Relaxed structures from a DFT study of these cases:
- (2,4-dimethylpentadienyl)(ethylcyclopentadienyl)ruthenium adsorbed on a full inhibitor layer of acetic acid (bound by AcOH → C2H3O2* + ½ H2; 5.6 per nm²) on bare TiN(100)
- the reaction [C2H3O2]* + Ru(EtCp)(dmpd) → dmpd* + [C2H3O2]Ru(EtCp)* (Ru(EtCp)(dmpd) = (2,4-dimethylpentadienyl)(ethylcyclopentadienyl)ruthenium) at a full inhibitor layer of acetic acid (bound by AcOH → C2H3O2* + ½ H2; 5.6 per nm²) on bare TiN(100)
- the reaction Ru(EtCp)(dmpd) → Ru(dmpd)* + EtCp* (Ru(EtCp)(dmpd) = (2,4-dimethylpentadienyl)(ethylcyclopentadienyl)ruthenium) at a full inhibitor layer of acetic acid (bound by AcOH → C2H3O2* + ½ H2; 5.6 per nm²) on bare TiN(100)
- the reaction Ru(EtCp)(dmpd) → Ru(EtCp)* + dmpd* (Ru(EtCp)(dmpd) = (2,4-dimethylpentadienyl)(ethylcyclopentadienyl)ruthenium) at a full inhibitor layer of acetic acid (bound by AcOH → C2H3O2* + ½ H2; 5.6 per nm²) on bare TiN(100)
- (2,4-dimethylpentadienyl)(ethylcyclopentadienyl)ruthenium adsorbed on a full inhibitor layer of acetic acid (bound by AcOH → C2H3O2* + ½ H2; 5.6 per nm²), less one molecule per cell, on bare TiN(100)
- the reaction Ru(EtCp)(dmpd) → Ru(EtCp)* + dmpd* (Ru(EtCp)(dmpd) = (2,4-dimethylpentadienyl)(ethylcyclopentadienyl)ruthenium) at a full inhibitor layer of acetic acid (bound by AcOH → C2H3O2* + ½ H2; 5.6 per nm²), less one molecule per cell, on bare TiN(100)
- the reaction [C2H3O2]* + Ru(EtCp)(dmpd) → dmpd* + [C2H3O2]Ru(EtCp)* (Ru(EtCp)(dmpd) = (2,4-dimethylpentadienyl)(ethylcyclopentadienyl)ruthenium) at a full inhibitor layer of acetic acid (bound by AcOH → C2H3O2* + ½ H2; 5.6 per nm²), less one molecule per cell, on bare TiN(100)

They can include metastable forms and reference structures, such as a clean host or a free molecule. Learned potentials proposed many of the starting structures, and made any amorphous part.

A slab (C32H47N80O18RuTi80), relaxed in r2SCAN+rVV10 with the first 80 atoms held:
258
Lattice="13.3585 0 0 0 13.3585 0 0 0 30" pbc="T T F"
N 0 0 6
N 6.679 0 6
Ti 4.676 0.668 6
Ti 11.355 0.668 6
N 2.672 1.336 6
N 9.351 1.336 6
Ti 0.668 2.004 6
Ti 7.347 2.004 6
N 5.343 2.672 6
N 12.023 2.672 6
Ti 3.34 3.34 6
Ti 10.019 3.34 6
N 1.336 4.008 6
N 8.015 4.008 6
Ti 6.011 4.676 6
Ti 12.691 4.676 6
N 4.008 5.343 6
N 10.687 5.343 6
Ti 2.004 6.011 6
Ti 8.683 6.011 6
N 0 6.679 6
N 6.679 6.679 6
Ti 4.676 7.347 6
Ti 11.355 7.347 6
N 2.672 8.015 6
N 9.351 8.015 6
Ti 0.668 8.683 6
Ti 7.347 8.683 6
N 5.343 9.351 6
N 12.023 9.351 6
Ti 3.34 10.019 6
Ti 10.019 10.019 6
N 1.336 10.687 6
N 8.015 10.687 6
Ti 6.011 11.355 6
Ti 12.691 11.355 6
N 4.008 12.023 6
N 10.687 12.023 6
Ti 2.004 12.691 6
Ti 8.683 12.691 6
Ti 0 0 8.112
Ti 6.679 0 8.112
N 4.676 0.668 8.112
N 11.355 0.668 8.112
Ti 2.672 1.336 8.112
Ti 9.351 1.336 8.112
N 0.668 2.004 8.112
N 7.347 2.004 8.112
Ti 5.343 2.672 8.112
Ti 12.023 2.672 8.112
N 3.34 3.34 8.112
N 10.019 3.34 8.112
Ti 1.336 4.008 8.112
Ti 8.015 4.008 8.112
N 6.011 4.676 8.112
N 12.691 4.676 8.112
Ti 4.008 5.343 8.112
Ti 10.687 5.343 8.112
N 2.004 6.011 8.112
N 8.683 6.011 8.112
Ti 0 6.679 8.112
Ti 6.679 6.679 8.112
N 4.676 7.347 8.112
N 11.355 7.347 8.112
Ti 2.672 8.015 8.112
Ti 9.351 8.015 8.112
N 0.668 8.683 8.112
N 7.347 8.683 8.112
Ti 5.343 9.351 8.112
Ti 12.023 9.351 8.112
N 3.34 10.019 8.112
N 10.019 10.019 8.112
Ti 1.336 10.687 8.112
Ti 8.015 10.687 8.112
N 6.011 11.355 8.112
N 12.691 11.355 8.112
Ti 4.008 12.023 8.112
Ti 10.687 12.023 8.112
N 2.004 12.691 8.112
N 8.683 12.691 8.112
Ti 4.674 0.674 10.219
Ti 11.358 0.653 10.221
Ti 0.68 2.001 10.211
Ti 7.351 2.001 10.221
N 5.345 2.672 10.246
Ti 3.343 3.351 10.213
Ti 6.024 4.674 10.221
Ti 12.689 4.687 10.235
Ti 2 6.015 10.224
Ti 8.688 5.995 10.235
Ti 11.357 7.335 10.235
Ti 4.665 7.357 10.222
Ti 0.669 8.689 10.223
Ti 7.346 8.677 10.222
Ti 3.34 10.021 10.232
Ti 10.015 10.009 10.212
Ti 6.008 11.355 10.211
Ti 12.693 11.353 10.211
N 4.007 12.025 10.248
N 10.684 12.011 10.245
Ti 2.011 12.693 10.213
Ti 8.677 12.672 10.22
N 0.006 13.355 10.245
N 6.677 -0.001 10.254
N 2.675 1.342 10.252
N 9.354 1.333 10.263
N 12.022 2.673 10.259
Ti 10.006 3.362 10.34
N 1.337 4.012 10.258
N 8.011 4.002 10.272
N 10.687 5.346 10.286
N 4.01 5.35 10.253
N 0.003 6.682 10.264
N 6.678 6.679 10.258
N 2.669 8.02 10.256
N 9.349 8.005 10.254
N 12.021 9.346 10.255
N 5.342 9.353 10.254
N 1.34 10.688 10.253
N 8.011 10.68 10.251
N 5.992 4.682 12.247
N 12.693 11.349 12.247
N 6.005 11.355 12.241
N 11.386 0.599 12.29
N 4.662 0.697 12.279
Ti 9.337 1.265 12.324
N 0.653 1.99 12.302
N 7.345 1.968 12.3
Ti 12.088 2.66 12.314
N 10.009 3.342 12.335
N 3.365 3.36 12.279
N 2.02 5.997 12.294
N 8.657 5.99 12.33
N 4.656 7.383 12.281
N 11.381 7.378 12.292
N 0.658 8.72 12.291
N 7.349 8.655 12.286
N 9.989 9.998 12.273
N 2.035 12.71 12.272
Ti 2.673 1.357 12.356
Ti 5.334 2.664 12.35
Ti 1.366 4.017 12.371
N 12.717 4.687 12.353
Ti 4.019 5.35 12.36
Ti 0.018 6.683 12.38
Ti 6.668 6.678 12.365
Ti 2.664 8.033 12.37
Ti 9.329 8.023 12.359
Ti 5.345 9.363 12.367
Ti 12.022 9.354 12.363
N 3.342 10.03 12.359
Ti 1.342 10.701 12.363
Ti 8.009 10.678 12.358
Ti 4.005 12.034 12.354
Ti 10.695 11.989 12.351
N 8.679 12.679 12.372
Ti 0.003 13.333 12.35
Ti 6.658 13.346 12.368
Ti 7.972 3.988 12.45
Ti 10.685 5.376 12.492
Ru 10.315 2.928 14.164
O 2.591 1.7 14.401
O 5.507 2.794 14.379
O 1.588 3.711 14.385
O 4.293 5.597 14.382
O 6.283 6.638 14.385
O 0.319 6.893 14.389
O 2.324 7.909 14.393
O 9.41 7.875 14.387
O 5.693 9.535 14.389
O 11.836 9.656 14.398
O 7.718 10.508 14.368
O 1.232 11.051 14.383
O 10.808 11.651 14.365
O 4.249 12.265 14.373
O 0.234 13.061 14.363
O 6.278 13.223 14.377
O 7.438 3.932 14.473
O 10.601 5.98 14.472
C 5.198 6.291 14.935
C 0.835 12.109 14.947
C 5.212 12.849 14.945
C 2.166 2.745 14.968
C 6.405 3.441 14.999
C 10.056 6.978 15.007
C 1.29 7.465 14.967
C 6.726 9.992 14.957
C 11.269 10.634 14.964
H 11.347 0.345 15.09
H 13.024 2.457 15.156
C 11.117 1.328 15.469
C 12 2.449 15.495
H 8.823 13.29 15.567
H 7.773 1.258 15.985
C 9.861 1.723 16.013
C 11.296 3.54 16.082
C 8.722 0.786 16.243
H 11.671 4.547 16.176
H 4.536 7.796 16.21
C 4.937 6.785 16.326
C 9.982 3.097 16.392
C 1.165 7.66 16.45
C 1.108 12.284 16.409
C 5.067 13.157 16.405
H 4.704 0.828 16.467
C 2.303 2.862 16.459
C 6.218 3.614 16.482
C 10.185 7.097 16.499
C 6.799 9.904 16.454
C 11.102 10.61 16.454
H 1.919 13.013 16.493
H 0.416 8.44 16.61
H 5.166 3.785 16.704
H 2.621 3.874 16.711
H 11.246 7.173 16.749
H 7.28 8.953 16.7
H 10.038 10.468 16.663
H 9.189 3.707 16.797
H 4.196 6.17 16.831
H 2.998 2.126 16.856
H 1.322 2.704 16.915
H 6.83 4.432 16.856
H 0.801 6.746 16.918
H 5.859 6.846 16.901
H 2.107 7.976 16.89
H 9.654 7.967 16.875
H 11.673 9.805 16.91
H 5.805 9.912 16.897
H 7.413 10.711 16.852
H 1.415 11.348 16.869
H 11.387 11.572 16.885
H 4.341 12.497 16.876
H 0.236 12.7 16.915
H 6.029 13.11 16.91
H 6.521 2.695 16.991
H 9.803 6.19 16.97
C 8.713 0.303 17.695
H 7.922 12.928 17.871
H 9.668 13.198 17.95
H 12.737 1.607 18.076
H 8.57 1.135 18.389
H 12.898 3.286 18.605
C 12.744 2.264 18.95
H 0.091 13.256 19.222
H 11.039 4.246 19.509
H 0.236 1.977 19.574
H 12.963 11.516 19.57
C 12.704 12.567 19.584
C 11.452 2.156 19.709
C 10.708 3.289 19.892
H 9.623 11.896 20.112
C 11.5 12.962 20.101
C 10.982 0.918 20.208
H 9.771 3.261 20.435
H 11.022 10.897 20.543
C 10.581 11.888 20.64
H 10.023 0.982 20.718
H 10.363 12.063 21.696

A slab (C32H47N80O18RuTi80, net moment 0.9 μB), relaxed in r2SCAN+rVV10 with the first 80 atoms held:
258
Lattice="13.3585 0 0 0 13.3585 0 0 0 30" pbc="T T F"
N 0 0 6
N 6.679 0 6
Ti 4.676 0.668 6
Ti 11.355 0.668 6
N 2.672 1.336 6
N 9.351 1.336 6
Ti 0.668 2.004 6
Ti 7.347 2.004 6
N 5.343 2.672 6
N 12.023 2.672 6
Ti 3.34 3.34 6
Ti 10.019 3.34 6
N 1.336 4.008 6
N 8.015 4.008 6
Ti 6.011 4.676 6
Ti 12.691 4.676 6
N 4.008 5.343 6
N 10.687 5.343 6
Ti 2.004 6.011 6
Ti 8.683 6.011 6
N 0 6.679 6
N 6.679 6.679 6
Ti 4.676 7.347 6
Ti 11.355 7.347 6
N 2.672 8.015 6
N 9.351 8.015 6
Ti 0.668 8.683 6
Ti 7.347 8.683 6
N 5.343 9.351 6
N 12.023 9.351 6
Ti 3.34 10.019 6
Ti 10.019 10.019 6
N 1.336 10.687 6
N 8.015 10.687 6
Ti 6.011 11.355 6
Ti 12.691 11.355 6
N 4.008 12.023 6
N 10.687 12.023 6
Ti 2.004 12.691 6
Ti 8.683 12.691 6
Ti 0 0 8.112
Ti 6.679 0 8.112
N 4.676 0.668 8.112
N 11.355 0.668 8.112
Ti 2.672 1.336 8.112
Ti 9.351 1.336 8.112
N 0.668 2.004 8.112
N 7.347 2.004 8.112
Ti 5.343 2.672 8.112
Ti 12.023 2.672 8.112
N 3.34 3.34 8.112
N 10.019 3.34 8.112
Ti 1.336 4.008 8.112
Ti 8.015 4.008 8.112
N 6.011 4.676 8.112
N 12.691 4.676 8.112
Ti 4.008 5.343 8.112
Ti 10.687 5.343 8.112
N 2.004 6.011 8.112
N 8.683 6.011 8.112
Ti 0 6.679 8.112
Ti 6.679 6.679 8.112
N 4.676 7.347 8.112
N 11.355 7.347 8.112
Ti 2.672 8.015 8.112
Ti 9.351 8.015 8.112
N 0.668 8.683 8.112
N 7.347 8.683 8.112
Ti 5.343 9.351 8.112
Ti 12.023 9.351 8.112
N 3.34 10.019 8.112
N 10.019 10.019 8.112
Ti 1.336 10.687 8.112
Ti 8.015 10.687 8.112
N 6.011 11.355 8.112
N 12.691 11.355 8.112
Ti 4.008 12.023 8.112
Ti 10.687 12.023 8.112
N 2.004 12.691 8.112
N 8.683 12.691 8.112
Ti 4.674 0.674 10.219
Ti 11.358 0.653 10.22
Ti 0.681 2.001 10.209
Ti 7.351 2.002 10.222
N 5.346 2.672 10.247
Ti 3.344 3.351 10.212
Ti 6.025 4.674 10.222
Ti 12.688 4.688 10.232
Ti 2 6.016 10.224
Ti 8.688 5.994 10.235
Ti 11.356 7.336 10.234
Ti 4.665 7.358 10.223
Ti 0.67 8.689 10.224
Ti 7.346 8.677 10.223
Ti 3.34 10.021 10.234
Ti 10.014 10.009 10.213
Ti 6.007 11.355 10.213
Ti 12.693 11.353 10.211
N 4.008 12.025 10.25
N 10.684 12.012 10.244
Ti 2.012 12.692 10.214
Ti 8.676 12.672 10.221
N 0.006 13.355 10.244
N 6.677 -0.001 10.255
N 2.676 1.342 10.25
N 9.354 1.332 10.264
N 12.023 2.673 10.257
Ti 10.005 3.362 10.34
N 1.337 4.012 10.256
N 8.012 4.002 10.275
N 10.687 5.346 10.288
N 4.011 5.351 10.253
N 0.003 6.683 10.262
N 6.678 6.679 10.258
N 2.669 8.021 10.258
N 9.349 8.005 10.254
N 12.021 9.347 10.254
N 5.342 9.353 10.254
N 1.34 10.689 10.253
N 8.011 10.68 10.252
N 5.993 4.681 12.248
N 12.693 11.349 12.247
N 6.005 11.356 12.243
N 11.386 0.599 12.291
N 4.662 0.698 12.28
Ti 9.34 1.266 12.327
N 0.652 1.99 12.297
N 7.345 1.97 12.302
Ti 12.088 2.66 12.312
N 10.011 3.34 12.327
N 3.366 3.36 12.276
N 12.716 4.687 12.348
N 2.02 5.996 12.292
N 8.658 5.989 12.333
N 4.656 7.383 12.28
N 11.381 7.377 12.29
N 0.657 8.719 12.293
N 7.349 8.655 12.287
N 9.989 9.998 12.274
Ti 10.693 11.99 12.347
N 2.034 12.711 12.274
Ti 0.001 13.333 12.347
Ti 2.673 1.355 12.353
Ti 5.333 2.665 12.351
Ti 1.366 4.02 12.367
Ti 4.02 5.351 12.361
Ti 0.015 6.683 12.377
Ti 6.67 6.678 12.364
Ti 2.661 8.033 12.373
Ti 9.33 8.024 12.358
Ti 5.343 9.363 12.366
Ti 12.023 9.355 12.359
N 3.341 10.03 12.364
Ti 1.342 10.702 12.363
Ti 8.008 10.678 12.358
Ti 4.006 12.035 12.356
N 8.679 12.68 12.373
Ti 6.659 13.347 12.367
Ti 7.976 3.985 12.465
Ti 10.683 5.373 12.5
Ru 10.32 2.935 14.158
O 2.573 1.692 14.388
O 5.494 2.793 14.382
O 1.574 3.708 14.369
O 4.298 5.598 14.38
O 6.285 6.642 14.383
O 0.317 6.871 14.383
O 2.322 7.887 14.4
O 9.414 7.885 14.389
O 5.689 9.538 14.391
O 11.836 9.658 14.398
O 7.714 10.513 14.37
O 1.226 11.055 14.387
O 10.808 11.654 14.366
O 4.253 12.276 14.378
O 0.221 13.063 14.367
O 6.282 13.236 14.383
O 7.422 3.935 14.485
O 10.61 5.992 14.476
C 5.201 6.296 14.932
C 0.819 12.109 14.949
C 5.209 12.875 14.947
C 2.128 2.729 14.959
C 6.387 3.445 15.005
C 10.072 6.996 15.008
C 1.301 7.41 14.97
C 6.718 10.003 14.958
C 11.276 10.64 14.961
H 11.288 0.341 15.144
H 13.032 2.393 15.149
C 11.094 1.339 15.505
C 12.012 2.43 15.495
H 8.792 13.347 15.72
H 7.759 1.356 16.026
C 9.855 1.789 16.046
C 11.349 3.563 16.051
H 11.761 4.558 16.113
H 4.54 7.804 16.203
C 8.697 0.892 16.331
C 4.937 6.791 16.322
H 4.536 0.832 16.424
C 2.237 2.841 16.445
C 10.021 3.172 16.38
C 1.093 12.273 16.415
C 5.037 13.218 16.397
C 6.187 3.626 16.487
C 10.227 7.132 16.496
C 1.207 7.505 16.466
C 6.784 9.936 16.457
C 11.124 10.628 16.454
H 2.05 12.797 16.491
H 2.989 3.598 16.679
H 5.155 3.909 16.69
H 11.292 7.207 16.727
H 0.423 8.229 16.702
H 7.314 9.016 16.719
H 10.07 10.44 16.675
H 9.245 3.822 16.758
H 4.193 6.177 16.825
H 7.351 10.78 16.848
H 2.518 1.898 16.907
H 1.298 3.204 16.861
H 6.87 4.375 16.881
H 0.902 6.54 16.875
H 5.859 6.849 16.899
H 2.146 7.834 16.904
H 9.703 8.006 16.872
H 5.788 9.897 16.893
H 11.734 9.854 16.914
H 1.188 11.308 16.907
H 11.37 11.61 16.859
H 4.407 12.486 16.898
H 0.33 12.892 16.885
H 6 13.312 16.894
H 6.367 2.676 16.996
H 9.851 6.23 16.983
C 8.657 0.52 17.817
H 7.859 13.164 18.034
H 9.603 0.068 18.125
H 13.063 1.726 18.208
H 8.499 1.404 18.439
H 2.333 5.562 18.694
H 11.742 2.677 18.881
H 12.238 4.925 18.998
C 12.749 2.31 19.078
C 3.102 5.013 19.218
C 0.356 3.44 19.347
C 13.267 4.724 19.27
H 4.078 5.477 19.292
H 0.523 5.568 19.547
C 1.678 3.035 19.69
C 2.898 3.763 19.723
H 4.266 2.102 19.752
H 12.713 1.626 19.931
H 1.775 1.98 19.939
C 4.073 3.02 20.315
H 4.979 3.625 20.297
H 3.875 2.725 21.348

A slab (C32H47N80O18RuTi80), relaxed in r2SCAN+rVV10 with the first 80 atoms held:
258
Lattice="13.3585 0 0 0 13.3585 0 0 0 30" pbc="T T F"
N 0 0 6
N 6.679 0 6
Ti 4.676 0.668 6
Ti 11.355 0.668 6
N 2.672 1.336 6
N 9.351 1.336 6
Ti 0.668 2.004 6
Ti 7.347 2.004 6
N 5.343 2.672 6
N 12.023 2.672 6
Ti 3.34 3.34 6
Ti 10.019 3.34 6
N 1.336 4.008 6
N 8.015 4.008 6
Ti 6.011 4.676 6
Ti 12.691 4.676 6
N 4.008 5.343 6
N 10.687 5.343 6
Ti 2.004 6.011 6
Ti 8.683 6.011 6
N 0 6.679 6
N 6.679 6.679 6
Ti 4.676 7.347 6
Ti 11.355 7.347 6
N 2.672 8.015 6
N 9.351 8.015 6
Ti 0.668 8.683 6
Ti 7.347 8.683 6
N 5.343 9.351 6
N 12.023 9.351 6
Ti 3.34 10.019 6
Ti 10.019 10.019 6
N 1.336 10.687 6
N 8.015 10.687 6
Ti 6.011 11.355 6
Ti 12.691 11.355 6
N 4.008 12.023 6
N 10.687 12.023 6
Ti 2.004 12.691 6
Ti 8.683 12.691 6
Ti 0 0 8.112
Ti 6.679 0 8.112
N 4.676 0.668 8.112
N 11.355 0.668 8.112
Ti 2.672 1.336 8.112
Ti 9.351 1.336 8.112
N 0.668 2.004 8.112
N 7.347 2.004 8.112
Ti 5.343 2.672 8.112
Ti 12.023 2.672 8.112
N 3.34 3.34 8.112
N 10.019 3.34 8.112
Ti 1.336 4.008 8.112
Ti 8.015 4.008 8.112
N 6.011 4.676 8.112
N 12.691 4.676 8.112
Ti 4.008 5.343 8.112
Ti 10.687 5.343 8.112
N 2.004 6.011 8.112
N 8.683 6.011 8.112
Ti 0 6.679 8.112
Ti 6.679 6.679 8.112
N 4.676 7.347 8.112
N 11.355 7.347 8.112
Ti 2.672 8.015 8.112
Ti 9.351 8.015 8.112
N 0.668 8.683 8.112
N 7.347 8.683 8.112
Ti 5.343 9.351 8.112
Ti 12.023 9.351 8.112
N 3.34 10.019 8.112
N 10.019 10.019 8.112
Ti 1.336 10.687 8.112
Ti 8.015 10.687 8.112
N 6.011 11.355 8.112
N 12.691 11.355 8.112
Ti 4.008 12.023 8.112
Ti 10.687 12.023 8.112
N 2.004 12.691 8.112
N 8.683 12.691 8.112
Ti 11.364 0.645 10.241
Ti 4.673 0.672 10.22
N 9.357 1.332 10.238
Ti 0.675 2.002 10.225
Ti 7.347 1.999 10.22
N 5.345 2.673 10.246
Ti 3.341 3.349 10.219
Ti 10.014 3.356 10.241
Ti 6.018 4.677 10.21
Ti 12.693 4.688 10.249
Ti 1.998 6.012 10.226
Ti 8.683 6.003 10.227
Ti 11.357 7.335 10.231
Ti 4.664 7.357 10.221
Ti 0.665 8.684 10.226
Ti 7.346 8.68 10.223
Ti 3.343 10.024 10.231
Ti 10.017 10.017 10.224
Ti 6.012 11.356 10.215
Ti 12.69 11.357 10.218
Ti 2.004 12.699 10.223
Ti 8.681 12.675 10.236
N 0.004 0 10.259
N 6.681 -0.001 10.251
N 2.674 1.343 10.253
N 12.022 2.671 10.251
N 1.333 4.008 10.261
N 8.015 4.002 10.253
N 4.007 5.349 10.25
N 10.688 5.343 10.27
N 0.001 6.682 10.263
N 6.675 6.681 10.252
N 2.667 8.02 10.259
N 9.351 8.009 10.255
N 12.02 9.348 10.255
N 5.343 9.353 10.255
N 1.339 10.69 10.251
N 8.014 10.681 10.253
N 4.008 12.026 10.255
N 10.685 12.016 10.259
Ti 9.371 1.316 12.241
N 6.007 4.679 12.236
N 6.011 11.358 12.245
N 12.691 11.354 12.247
N 4.67 0.704 12.281
N 0.646 1.992 12.302
N 7.363 1.977 12.292
Ti 5.356 2.675 12.349
Ti 12.02 2.668 12.253
N 3.369 3.36 12.282
N 2.016 5.992 12.289
N 8.649 5.993 12.291
N 4.657 7.38 12.283
N 11.374 7.355 12.303
N 0.655 8.715 12.293
N 7.353 8.652 12.285
N 9.99 9.996 12.289
N 2.037 12.712 12.283
N 11.361 0.661 12.386
Ti 2.673 1.359 12.363
N 10.017 3.329 12.379
Ti 1.339 4.006 12.376
Ti 8.009 3.993 12.361
N 12.689 4.67 12.39
Ti 4.013 5.346 12.351
Ti 10.679 5.344 12.396
Ti 0.003 6.678 12.385
Ti 6.668 6.672 12.355
Ti 2.662 8.03 12.373
Ti 9.345 8.001 12.36
Ti 5.342 9.361 12.362
Ti 12.022 9.357 12.362
N 3.345 10.029 12.357
Ti 1.343 10.691 12.355
Ti 8.013 10.677 12.36
Ti 4.014 12.042 12.363
Ti 10.687 12.013 12.379
N 8.683 12.685 12.37
Ti 13.355 13.345 12.374
Ti 6.68 13.354 12.353
H 8.768 1.562 14.445
O 2.598 1.707 14.384
O 5.629 2.867 14.38
O 1.602 3.723 14.384
O 7.618 3.911 14.381
O 4.293 5.583 14.375
O 10.396 5.662 14.439
O 6.295 6.601 14.392
O 0.316 6.876 14.388
O 9.417 7.686 14.377
O 2.325 7.884 14.392
O 5.691 9.516 14.392
O 11.82 9.637 14.378
O 7.717 10.493 14.386
O 1.262 10.987 14.36
O 10.802 11.64 14.405
O 4.303 12.281 14.393
O 0.275 12.999 14.393
O 6.326 13.254 14.368
C 2.225 2.779 14.948
C 5.202 6.263 14.934
C 0.934 12.064 14.935
H 12.12 2.963 15.048
C 6.588 3.457 14.957
C 9.788 6.631 14.973
C 1.302 7.413 14.968
C 6.72 9.969 14.965
C 11.187 10.567 14.955
C 5.272 12.871 14.952
C 9.02 1.396 15.482
H 13.135 1.474 15.456
H 8.622 12.583 15.745
C 12.422 2.224 15.798
C 8.816 0.185 16.206
H 9.48 3.457 16.175
H 4.486 7.739 16.215
C 4.935 6.747 16.328
C 1.406 12.234 16.345
H 2.497 12.205 16.308
C 9.32 2.419 16.42
C 2.601 2.947 16.386
H 3.682 3.095 16.409
C 6.477 3.628 16.446
C 9.435 6.559 16.433
H 9.893 9.762 16.38
C 10.815 10.352 16.392
C 5.154 13.163 16.42
H 4.446 0.631 16.528
H 8.366 6.757 16.525
C 1.255 7.47 16.468
C 6.791 9.869 16.463
H 11.415 4.464 16.604
Ru 10.907 1.059 16.677
H 5.498 4.039 16.69
H 7.378 8.979 16.707
H 6.117 0.098 16.833
H 2.097 3.806 16.823
H 7.262 4.275 16.828
H 4.221 6.103 16.837
H 0.226 7.595 16.801
H 1.892 8.268 16.843
H 1.069 13.173 16.777
H 2.367 2.043 16.946
H 6.556 2.648 16.92
H 9.677 5.593 16.866
H 1.619 6.514 16.853
H 5.856 6.845 16.899
H 5.8 9.764 16.898
H 11.583 9.781 16.912
H 7.31 10.733 16.876
H 10.62 11.3 16.888
H 9.971 7.343 16.973
H 1.075 11.388 16.951
H 4.747 12.303 16.952
C 12.379 2.614 17.163
C 11.888 4.009 17.473
C 8.912 0.44 17.593
H 12.34 12.564 17.563
C 9.275 1.827 17.744
H 12.746 4.64 17.74
C 11.982 0.079 18.149
C 13.309 2.077 18.189
H 11.202 4.035 18.325
H 0.743 2.734 18.548
H 9.34 11.968 18.615
H 7.651 12.406 18.572
C 13.142 0.853 18.688
H 9.39 2.356 18.678
C 8.658 12.82 18.702
H 11.383 13.002 18.962
H 1.136 12.667 19.308
C 0.682 0.223 19.705
H 1.482 0.893 20.024
C 8.769 0.067 20.095
H 8.047 0.876 20.229
H 9.764 0.477 20.272
H 0.11 13.28 20.588
H 8.572 12.673 20.86
